Relaxed structures from a DFT study of trisilylamine adsorbed on Ge(100)-(2×1), with one H on each dimer atom

They can include metastable forms and reference structures, such as a clean host or a free molecule. Learned potentials proposed many of the starting structures, and made any amorphous part.

A slab (Ge56H33NSi3), relaxed in r2SCAN+rVV10 with the first 32 atoms held:
93
Lattice="11.3135 0 0 0 11.3135 0 0 0 32" pbc="T T F"
H 3.677 0.849 5.007
H 9.331 0.846 5
H 4.808 1.98 5.007
H 10.467 1.982 5
H 0.846 3.674 5
H 6.505 3.677 5.007
H 1.982 4.811 5
H 7.637 4.808 5.007
H 3.674 6.503 5
H 9.334 6.505 5.007
H 4.811 7.639 5
H 10.465 7.637 5.007
H 0.849 9.334 5.007
H 6.503 9.331 5
H 1.98 10.465 5.007
H 7.639 10.467 5
Ge 2.828 0 5.937
Ge 8.485 0 5.937
Ge 0 2.828 5.937
Ge 5.657 2.828 5.937
Ge 2.828 5.657 5.937
Ge 8.485 5.657 5.937
Ge 0 8.485 5.937
Ge 5.657 8.485 5.937
Ge 1.414 1.414 7.352
Ge 7.071 1.414 7.352
Ge 4.243 4.243 7.352
Ge 9.899 4.243 7.352
Ge 1.414 7.071 7.352
Ge 7.071 7.071 7.352
Ge 4.243 9.899 7.352
Ge 9.899 9.899 7.352
Ge 11.291 0.022 8.758
Ge 8.507 2.806 8.758
Ge 2.807 2.851 8.758
Ge 0.023 5.635 8.757
Ge 5.634 5.678 8.759
Ge 2.85 8.462 8.758
Ge 8.463 8.508 8.758
Ge 5.679 11.291 8.757
Ge 4.244 1.414 10.083
Ge 7.071 4.241 10.084
Ge 9.902 7.072 10.082
Ge 1.413 9.897 10.082
Ge 9.898 1.414 10.253
Ge 1.416 4.244 10.254
Ge 4.24 7.069 10.255
Ge 7.071 9.9 10.253
Ge 5.656 2.828 11.447
Ge 8.489 5.657 11.44
Ge 0.001 8.484 11.447
Ge 2.829 11.31 11.441
Ge 8.484 0.001 11.715
Ge 0 2.83 11.71
Ge 2.826 5.657 11.72
Ge 5.654 8.485 11.709
Ge 1.494 1.329 12.993
Ge 6.989 1.497 13.006
Ge 4.325 4.16 13.006
Ge 9.816 4.324 13.001
Ge 7.153 6.989 12.991
Ge 1.331 7.155 13.011
Ge 9.981 9.818 13.002
Ge 4.159 9.98 13.001
Ge 3.361 2.286 14.248
Ge 6.196 5.126 14.249
Ge 5.127 0.525 14.263
Ge 7.956 3.36 14.264
Ge 10.773 6.193 14.259
Ge 9.008 7.957 14.258
Ge 2.296 9.021 14.264
Ge 0.531 10.785 14.26
H 2.644 5.517 15.444
H 5.496 0.147 15.708
H 2.961 2.644 15.69
H 8.334 2.991 15.708
H 5.828 5.521 15.686
H 11.128 5.816 15.71
H 8.627 8.33 15.702
H 2.675 8.655 15.709
H 0.155 11.168 15.702
H 5.473 3.013 16.936
Si 2.453 5.358 16.913
H 1.526 4.228 17.159
H 4.708 7.54 17.173
H 1.87 6.622 17.433
N 3.956 5.074 17.732
Si 4.602 3.496 18.043
H 3.493 2.53 18.225
H 6.329 6.092 18.246
Si 4.895 6.468 18.184
H 5.425 3.558 19.277
H 4.478 6.992 19.509

A slab (Ge56H33NSi3), relaxed in r2SCAN+rVV10 with the first 32 atoms held:
93
Lattice="11.3135 0 0 0 11.3135 0 0 0 32" pbc="T T F"
H 3.677 0.849 5.007
H 9.331 0.846 5
H 4.808 1.98 5.007
H 10.467 1.982 5
H 0.846 3.674 5
H 6.505 3.677 5.007
H 1.982 4.811 5
H 7.637 4.808 5.007
H 3.674 6.503 5
H 9.334 6.505 5.007
H 4.811 7.639 5
H 10.465 7.637 5.007
H 0.849 9.334 5.007
H 6.503 9.331 5
H 1.98 10.465 5.007
H 7.639 10.467 5
Ge 2.828 0 5.937
Ge 8.485 0 5.937
Ge 0 2.828 5.937
Ge 5.657 2.828 5.937
Ge 2.828 5.657 5.937
Ge 8.485 5.657 5.937
Ge 0 8.485 5.937
Ge 5.657 8.485 5.937
Ge 1.414 1.414 7.352
Ge 7.071 1.414 7.352
Ge 4.243 4.243 7.352
Ge 9.899 4.243 7.352
Ge 1.414 7.071 7.352
Ge 7.071 7.071 7.352
Ge 4.243 9.899 7.352
Ge 9.899 9.899 7.352
Ge 11.291 0.022 8.759
Ge 8.507 2.806 8.759
Ge 2.806 2.851 8.757
Ge 0.022 5.635 8.757
Ge 5.635 5.678 8.759
Ge 2.85 8.463 8.758
Ge 8.463 8.508 8.758
Ge 5.681 11.291 8.757
Ge 4.245 1.415 10.079
Ge 7.07 4.242 10.086
Ge 9.9 7.071 10.081
Ge 1.413 9.898 10.085
Ge 9.897 1.413 10.256
Ge 1.413 4.242 10.252
Ge 4.242 7.07 10.254
Ge 7.073 9.902 10.254
Ge 2.831 0.002 11.439
Ge 5.655 2.826 11.447
Ge 8.487 5.658 11.443
Ge 11.31 8.483 11.447
Ge 8.484 0 11.72
Ge -0.001 2.829 11.711
Ge 2.826 5.655 11.712
Ge 5.659 8.487 11.709
Ge 1.499 1.334 12.995
Ge 6.986 1.496 13.01
Ge 4.321 4.158 13.002
Ge 9.819 4.327 13.001
Ge 7.155 6.992 12.998
Ge 1.329 7.149 13.002
Ge 9.979 9.813 13.008
Ge 4.162 9.982 12.996
Ge 7.947 3.374 14.247
Ge 0.544 10.776 14.241
Ge 5.118 0.53 14.262
Ge 3.354 2.297 14.265
Ge 6.182 5.134 14.254
Ge 10.782 6.186 14.267
Ge 9.015 7.95 14.267
Ge 2.302 9.011 14.254
H 8.36 0.079 15.545
H 5.48 0.138 15.708
H 2.973 2.67 15.708
H 8.318 3.026 15.697
H 5.811 5.507 15.699
H 11.159 5.805 15.71
H 8.628 8.319 15.709
H 2.674 8.644 15.701
H 0.186 11.163 15.681
H 11.015 2.453 16.142
Si 8.31 0.237 17.026
H 7.377 1.342 17.352
Si 10.594 2.152 17.539
H 10.559 9.338 17.486
H 7.821 10.281 17.621
N 9.884 0.574 17.68
H 9.61 3.184 17.95
Si 10.784 10.545 18.323
H 0.915 10.877 18.322
H 0.473 2.216 18.417
H 10.357 10.231 19.71

A slab (Ge56H33NSi3), relaxed in r2SCAN+rVV10 with the first 32 atoms held:
93
Lattice="11.3135 0 0 0 11.3135 0 0 0 32" pbc="T T F"
H 3.677 0.849 5.007
H 9.331 0.846 5
H 4.808 1.98 5.007
H 10.467 1.982 5
H 0.846 3.674 5
H 6.505 3.677 5.007
H 1.982 4.811 5
H 7.637 4.808 5.007
H 3.674 6.503 5
H 9.334 6.505 5.007
H 4.811 7.639 5
H 10.465 7.637 5.007
H 0.849 9.334 5.007
H 6.503 9.331 5
H 1.98 10.465 5.007
H 7.639 10.467 5
Ge 2.828 0 5.937
Ge 8.485 0 5.937
Ge 0 2.828 5.937
Ge 5.657 2.828 5.937
Ge 2.828 5.657 5.937
Ge 8.485 5.657 5.937
Ge 0 8.485 5.937
Ge 5.657 8.485 5.937
Ge 1.414 1.414 7.352
Ge 7.071 1.414 7.352
Ge 4.243 4.243 7.352
Ge 9.899 4.243 7.352
Ge 1.414 7.071 7.352
Ge 7.071 7.071 7.352
Ge 4.243 9.899 7.352
Ge 9.899 9.899 7.352
Ge 11.292 0.021 8.757
Ge 8.507 2.807 8.758
Ge 2.807 2.852 8.757
Ge 0.023 5.636 8.758
Ge 5.634 5.68 8.759
Ge 2.851 8.462 8.759
Ge 8.462 8.507 8.758
Ge 5.678 11.29 8.758
Ge 4.242 1.415 10.082
Ge 7.07 4.244 10.083
Ge 9.899 7.071 10.082
Ge 1.415 9.899 10.083
Ge 9.9 1.414 10.251
Ge 1.42 4.249 10.253
Ge 4.243 7.071 10.258
Ge 7.065 9.893 10.254
Ge 2.83 0 11.444
Ge 5.655 2.83 11.444
Ge 8.483 5.659 11.444
Ge 0 8.483 11.444
Ge 0.005 2.833 11.702
Ge 2.833 5.66 11.725
Ge 5.654 8.481 11.725
Ge 8.48 11.309 11.703
Ge 1.497 1.34 12.991
Ge 6.99 1.491 12.99
Ge 4.331 4.159 13.013
Ge 9.822 4.324 12.989
Ge 7.155 6.982 13.014
Ge 1.33 7.157 13.011
Ge 9.973 9.816 12.991
Ge 4.156 9.984 13.011
Ge 7.972 3.341 14.248
Ge 0.508 10.806 14.245
Ge 5.131 0.534 14.259
Ge 3.359 2.293 14.262
Ge 6.212 5.102 14.265
Ge 10.779 6.183 14.259
Ge 9.02 7.954 14.262
Ge 2.267 9.047 14.252
H 3.191 6.08 15.437
H 5.233 8.121 15.437
H 5.523 0.167 15.701
H 2.975 2.658 15.705
H 8.352 2.962 15.689
H 5.867 5.446 15.725
H 11.146 5.79 15.701
H 8.655 8.338 15.705
H 2.605 8.709 15.717
H 0.134 11.179 15.69
Si 3.065 6.073 16.918
Si 5.242 8.246 16.918
H 1.756 6.669 17.284
H 4.647 9.556 17.285
H 3.092 4.669 17.403
H 6.645 8.216 17.403
N 4.394 6.918 17.642
H 5.98 5.33 19.092
Si 4.933 6.378 19.205
H 3.779 5.82 19.95
H 5.492 7.532 19.95
